Ti2HfZrRh12 (I4/mmm)

This crystal was modelled from ScZrRh6 (P4/mmm; itself a constructed crystal) by replacing 50% of the Zr by Hf in an ordered pattern, then replacing Sc by Ti.

How was it computed?
r2SCAN: meta-GGA DFT (VASP), gave the structure
PET-OMat-S: machine-learned potential, relaxed for itself

Computing times, on virtual CPUs of a shared Intel Xeon server
Method | k-points | One run
r2SCAN (VASP) | 6×6×6 | not given
r2SCAN (GPAW) | 6×6×6 | 11 min on 8 CPUs
PET-OMat-S | n/a | under 1 s on 1 CPU
One run is the wall time to compute the 16-atom cell from scratch, at fixed geometry with those k-points, plus any analysis of its bands, orbitals and charges, which differs between methods.

The density of states is a broadened average over interpolated bands, and can be 20% or more from the value at the Fermi level itself. The k-mesh alone can make changes of about 3% in the density of states, so its trend here is hardly resolved.

Where are the atoms?
The crystal is tetragonal, I4/mmm (No. 139), with a = 7.764 Å, c = 7.726 Å. Its sites are Ti 4c (0, 1/2, 0); Hf 2a (0, 0, 0); Zr 2b (0, 0, 1/2); Rh 8h (0.249, 0.249, 0), 16n (0, 0.256, 0.249).

What is known of its stability?
At 0 K, PET-OMat-S finds no imaginary vibration at the zone centre.

What does the calculation predict?
Method | Formation energy (eV/atom) | Volume per atom (Å³) | Bulk modulus (GPa) | Density of states within 0.4 eV of E_F (states/eV per atom)
r2SCAN | −0.718 | 14.55 | n/a | 0.85
PET-OMat-S | −0.671 | 14.82 | 218 | n/a

It has no band gap in r2SCAN, and the states at the Fermi level are mainly Rh d.